Relaxed structures from a DFT study of N2H4 adsorbed on Si(100)-(2×1), with one H on each dimer atom

They can include metastable forms and reference structures, such as a clean host or a free molecule. Learned potentials proposed many of the starting structures, and made any amorphous part.

A slab (H28N2Si56), relaxed in r2SCAN+rVV10 with the first 32 atoms held:
86
Lattice="10.8715 0 0 0 10.8715 0 0 0 27" pbc="T T F"
H 0.806 0.806 5.006
H 6.239 0.804 5
H 1.912 1.912 5.006
H 7.35 1.914 5
H 3.524 3.524 5.006
H 8.957 3.522 5
H 4.63 4.63 5.006
H 10.068 4.632 5
H 0.804 6.239 5
H 6.242 6.242 5.006
H 7.348 7.348 5.006
H 1.914 7.35 5
H 3.522 8.957 5
H 8.959 8.959 5.006
H 4.632 10.068 5
H 10.066 10.066 5.006
Si 0 0 5.928
Si 5.436 0 5.928
Si 2.718 2.718 5.928
Si 8.154 2.718 5.928
Si 0 5.436 5.928
Si 5.436 5.436 5.928
Si 2.718 8.154 5.928
Si 8.154 8.154 5.928
Si 4.077 1.359 7.287
Si 9.513 1.359 7.287
Si 1.359 4.077 7.287
Si 6.795 4.077 7.287
Si 4.077 6.795 7.287
Si 9.513 6.795 7.287
Si 1.359 9.513 7.287
Si 6.795 9.513 7.287
Si 8.13 0.027 8.644
Si 5.459 2.696 8.644
Si 10.845 2.742 8.644
Si 8.176 5.412 8.644
Si 2.697 5.458 8.644
Si 0.023 8.132 8.643
Si 5.414 8.175 8.644
Si 2.74 10.849 8.643
Si 1.355 1.359 9.916
Si 4.082 4.08 9.921
Si 6.791 6.788 9.92
Si 9.513 9.516 9.916
Si 6.799 1.367 10.087
Si 9.505 4.072 10.086
Si 1.358 6.793 10.081
Si 4.078 9.513 10.081
Si 10.869 0.003 11.238
Si 2.715 2.721 11.226
Si 5.449 5.422 11.25
Si 8.152 8.154 11.224
Si 5.438 0.005 11.478
Si 8.15 2.721 11.505
Si 10.865 5.434 11.477
Si 2.721 8.152 11.478
Si 9.588 1.284 12.74
Si 3.997 1.438 12.714
Si 1.429 4.002 12.717
Si 4.155 6.719 12.719
Si 9.431 6.869 12.713
Si 6.869 9.437 12.714
Si 1.287 9.585 12.718
Si 6.727 4.149 12.773
Si 2.219 0.5 13.935
Si 0.522 2.205 13.939
Si 4.902 3.231 13.943
Si 3.21 4.939 13.936
Si 5.942 7.653 13.937
Si 10.375 8.645 13.933
Si 8.671 10.34 13.932
Si 7.65 5.959 13.956
H 2.601 0.127 15.33
H 0.18 2.583 15.344
H 2.829 5.311 15.332
H 5.561 8.043 15.328
H 10.745 8.269 15.33
H 8.294 10.677 15.339
H 5.208 2.84 15.353
H 8.053 5.646 15.356
H 7.379 1.9 15.493
N 7.988 2.703 15.631
H 8.924 2.347 15.784
H 6.938 4.138 16.516
N 7.623 3.447 16.799
H 7.178 2.849 17.49

A slab (H28N2Si56), relaxed in r2SCAN+rVV10 with the first 32 atoms held:
86
Lattice="10.8715 0 0 0 10.8715 0 0 0 27" pbc="T T F"
H 0.806 0.806 5.006
H 6.239 0.804 5
H 1.912 1.912 5.006
H 7.35 1.914 5
H 3.524 3.524 5.006
H 8.957 3.522 5
H 4.63 4.63 5.006
H 10.068 4.632 5
H 0.804 6.239 5
H 6.242 6.242 5.006
H 7.348 7.348 5.006
H 1.914 7.35 5
H 3.522 8.957 5
H 8.959 8.959 5.006
H 4.632 10.068 5
H 10.066 10.066 5.006
Si 0 0 5.928
Si 5.436 0 5.928
Si 2.718 2.718 5.928
Si 8.154 2.718 5.928
Si 0 5.436 5.928
Si 5.436 5.436 5.928
Si 2.718 8.154 5.928
Si 8.154 8.154 5.928
Si 4.077 1.359 7.287
Si 9.513 1.359 7.287
Si 1.359 4.077 7.287
Si 6.795 4.077 7.287
Si 4.077 6.795 7.287
Si 9.513 6.795 7.287
Si 1.359 9.513 7.287
Si 6.795 9.513 7.287
Si 8.13 0.027 8.644
Si 5.46 2.696 8.644
Si 10.845 2.741 8.644
Si 8.176 5.412 8.644
Si 2.698 5.457 8.644
Si 0.024 8.131 8.643
Si 5.414 8.175 8.644
Si 2.741 10.849 8.643
Si 1.357 1.359 9.916
Si 4.084 4.08 9.921
Si 6.791 6.787 9.92
Si 9.514 9.517 9.914
Si 6.799 1.366 10.088
Si 9.505 4.071 10.086
Si 1.36 6.793 10.08
Si 4.079 9.514 10.081
Si -0.001 0.001 11.236
Si 2.718 2.719 11.226
Si 8.152 8.155 11.22
Si 5.451 5.42 11.251
Si 5.437 0.007 11.48
Si 8.149 2.722 11.507
Si 10.868 5.432 11.475
Si 2.723 8.15 11.478
Si 9.59 1.282 12.737
Si 4.002 1.444 12.719
Si 1.435 4.004 12.715
Si 4.155 6.716 12.72
Si 9.434 6.869 12.707
Si 6.87 9.436 12.713
Si 1.29 9.585 12.717
Si 6.721 4.142 12.777
Si 2.223 0.499 13.934
Si 0.527 2.204 13.933
Si 3.214 4.934 13.939
Si 7.649 5.96 13.943
Si 5.941 7.654 13.937
Si 10.377 8.643 13.928
Si 8.674 10.337 13.929
Si 4.907 3.227 13.965
H 2.598 0.127 15.331
H 0.181 2.582 15.34
H 2.822 5.317 15.329
H 8.069 5.671 15.345
H 5.568 8.041 15.331
H 10.745 8.266 15.326
H 8.301 10.672 15.338
H 5.22 2.844 15.37
H 7.434 1.837 15.549
H 8.946 2.428 15.731
N 7.967 2.692 15.651
H 7.685 4.334 16.73
N 7.49 3.346 16.833
H 7.981 3.019 17.66

A slab (H28N2Si56), relaxed in r2SCAN+rVV10 with the first 32 atoms held:
86
Lattice="10.8715 0 0 0 10.8715 0 0 0 27" pbc="T T F"
H 0.806 0.806 5.006
H 6.239 0.804 5
H 1.912 1.912 5.006
H 7.35 1.914 5
H 3.524 3.524 5.006
H 8.957 3.522 5
H 4.63 4.63 5.006
H 10.068 4.632 5
H 0.804 6.239 5
H 6.242 6.242 5.006
H 7.348 7.348 5.006
H 1.914 7.35 5
H 3.522 8.957 5
H 8.959 8.959 5.006
H 4.632 10.068 5
H 10.066 10.066 5.006
Si 0 0 5.928
Si 5.436 0 5.928
Si 2.718 2.718 5.928
Si 8.154 2.718 5.928
Si 0 5.436 5.928
Si 5.436 5.436 5.928
Si 2.718 8.154 5.928
Si 8.154 8.154 5.928
Si 4.077 1.359 7.287
Si 9.513 1.359 7.287
Si 1.359 4.077 7.287
Si 6.795 4.077 7.287
Si 4.077 6.795 7.287
Si 9.513 6.795 7.287
Si 1.359 9.513 7.287
Si 6.795 9.513 7.287
Si 8.132 0.021 8.644
Si 5.459 2.695 8.643
Si 10.848 2.745 8.644
Si 8.178 5.414 8.644
Si 2.692 5.459 8.644
Si 0.022 8.13 8.644
Si 5.416 8.175 8.644
Si 2.742 10.849 8.643
Si 1.36 1.363 9.914
Si 4.075 4.077 9.915
Si 6.802 6.798 9.921
Si 9.508 9.505 9.92
Si 6.797 1.36 10.081
Si 9.517 4.084 10.087
Si 1.351 6.789 10.086
Si 4.078 9.511 10.08
Si 10.87 0.001 11.221
Si 2.718 2.718 11.235
Si 5.437 5.436 11.224
Si 8.17 8.137 11.251
Si 8.155 2.725 11.479
Si 10.867 5.44 11.506
Si 2.714 8.15 11.474
Si 5.441 10.867 11.478
Si 9.588 1.282 12.712
Si 4.008 1.43 12.717
Si 1.437 3.999 12.735
Si 6.722 4.162 12.717
Si 4.154 6.721 12.713
Si 6.873 9.433 12.719
Si 1.28 9.587 12.707
Si 9.438 6.859 12.778
Si 2.224 0.489 13.929
Si 0.52 2.183 13.928
Si 4.944 3.215 13.933
Si 3.249 4.919 13.929
Si 5.934 7.65 13.938
Si 10.365 8.678 13.941
Si 8.658 10.372 13.936
Si 7.627 5.943 13.967
H 2.591 0.112 15.327
H 0.146 2.518 15.337
H 5.317 2.844 15.331
H 2.907 5.298 15.337
H 5.54 8.034 15.327
H 10.78 8.383 15.346
H 8.285 10.757 15.33
H 7.944 5.557 15.37
H 10.403 4.527 15.575
N 10.708 5.492 15.627
H 0.853 5.482 15.652
H 10.074 7.047 16.682
N 10.149 6.047 16.823
H 10.764 5.9 17.619

A slab (H28N2Si56), relaxed in r2SCAN+rVV10 with the first 32 atoms held:
86
Lattice="10.8715 0 0 0 10.8715 0 0 0 27" pbc="T T F"
H 0.806 0.806 5.006
H 6.239 0.804 5
H 1.912 1.912 5.006
H 7.35 1.914 5
H 3.524 3.524 5.006
H 8.957 3.522 5
H 4.63 4.63 5.006
H 10.068 4.632 5
H 0.804 6.239 5
H 6.242 6.242 5.006
H 7.348 7.348 5.006
H 1.914 7.35 5
H 3.522 8.957 5
H 8.959 8.959 5.006
H 4.632 10.068 5
H 10.066 10.066 5.006
Si 0 0 5.928
Si 5.436 0 5.928
Si 2.718 2.718 5.928
Si 8.154 2.718 5.928
Si 0 5.436 5.928
Si 5.436 5.436 5.928
Si 2.718 8.154 5.928
Si 8.154 8.154 5.928
Si 4.077 1.359 7.287
Si 9.513 1.359 7.287
Si 1.359 4.077 7.287
Si 6.795 4.077 7.287
Si 4.077 6.795 7.287
Si 9.513 6.795 7.287
Si 1.359 9.513 7.287
Si 6.795 9.513 7.287
Si 8.129 0.024 8.643
Si 5.457 2.695 8.645
Si 10.85 2.741 8.644
Si 8.18 5.412 8.643
Si 2.695 5.457 8.644
Si 0.024 8.128 8.643
Si 5.412 8.179 8.643
Si 2.741 10.851 8.644
Si 1.361 1.362 9.922
Si 4.073 4.074 9.922
Si 6.797 6.796 9.912
Si 9.513 9.511 9.913
Si 6.792 1.359 10.085
Si 9.516 4.077 10.085
Si 1.359 6.792 10.085
Si 4.077 9.516 10.084
Si 2.713 2.721 11.249
Si 5.44 5.437 11.224
Si 8.153 8.155 11.23
Si 0 10.869 11.227
Si 5.432 0.003 11.49
Si 8.157 2.715 11.479
Si 0.004 5.432 11.493
Si 2.718 8.155 11.479
Si 9.596 1.284 12.716
Si 3.995 1.435 12.742
Si 6.723 4.154 12.715
Si 4.155 6.719 12.711
Si 9.436 6.873 12.723
Si 6.872 9.437 12.724
Si 1.285 9.591 12.719
Si 1.43 3.997 12.754
Si 4.935 3.234 13.939
Si 3.235 4.938 13.945
Si 7.646 5.943 13.938
Si 5.942 7.645 13.935
Si 10.365 8.664 13.937
Si 8.664 10.369 13.936
Si 2.199 0.505 13.954
Si 0.496 2.203 13.969
H 2.58 0.079 15.334
H 0.05 2.557 15.345
H 5.346 2.866 15.33
H 2.889 5.38 15.33
H 8.02 5.564 15.334
H 5.56 8.018 15.331
H 10.743 8.286 15.333
H 8.288 10.746 15.332
N 2.584 2.885 16.566
H 3.516 3.267 16.699
H 1.269 4.364 16.673
H 2.583 1.94 16.93
N 1.591 3.624 17.286
H 1.987 4.067 18.109
